Relaxed surfaces of AgHgHf4 (P4/mmm)

Miller indices refer to the conventional cell with roughly a = 3.3 Å, c = 11.7 Å. A slab's termination, or an adsorbate's site, needn't be the most stable one. Unless it was free, the lattice is the bulk crystal's, which may come from another functional.

A (001) slab (2 Ag, 8 Hf and 2 Hg atoms), relaxed in r2SCAN+rVV10:
12
Lattice="4.5706 0 0 0 4.5706 0 0 0 26.8939" pbc="T T F"
Hg 2.285 0 7.587
Hf 0 0 9.549
Hf 2.285 2.285 9.549
Hf 2.285 0 11.549
Hf 0 2.285 11.517
Ag 0 0 13.447
Ag 2.285 2.285 13.447
Hf 0 2.285 15.345
Hf 2.285 0 15.377
Hf 0 0 17.345
Hf 2.285 2.285 17.345
Hg 0 2.285 19.307

A (001) slab (1 Ag, 4 Hf and 1 Hg atoms), relaxed in r2SCAN+rVV10 with the first 2 atoms held:
6
Lattice="3.2319 0 0 0 3.2319 0 0 0 24.8892" pbc="T T F"
Hf 1.616 1.616 11.529
Ag 0 0 13.447
Hg 1.616 1.616 7.564
Hf 0 0 9.507
Hf 1.616 1.616 15.364
Hf 0 0 17.31

A (103) slab (5 Ag, 20 Hf and 5 Hg atoms), relaxed in r2SCAN+rVV10:
30
Lattice="3.2319 0 0 0 15.345 0 0 0 25.1019" pbc="T T F"
Hg 1.616 5.572 7.385
Hf 0 3.007 7.525
Hf 1.616 0.43 7.55
Hf 0 8.209 7.623
Hf 1.616 10.76 7.609
Ag 0 13.272 7.693
Hf 0 1.038 10.029
Hg 1.616 3.642 9.989
Hf 0 6.222 10.005
Hf 1.616 8.788 10.113
Ag 0 11.269 10.06
Hf 1.616 13.788 10.065
Hf 0 4.108 12.509
Hf 1.616 11.734 12.55
Hg 1.616 1.546 12.551
Hf 1.616 6.703 12.552
Ag 0 9.219 12.551
Hf 0 14.329 12.592
Hf 1.616 4.65 15.037
Ag 0 7.168 15.042
Hf 1.616 9.65 14.989
Hf 0 2.055 15.073
Hf 0 12.216 15.097
Hg 1.616 14.796 15.112
Ag 0 5.165 17.409
Hf 1.616 7.678 17.493
Hf 0 10.229 17.478
Hf 0 0.086 17.577
Hf 1.616 2.663 17.552
Hg 1.616 12.866 17.717
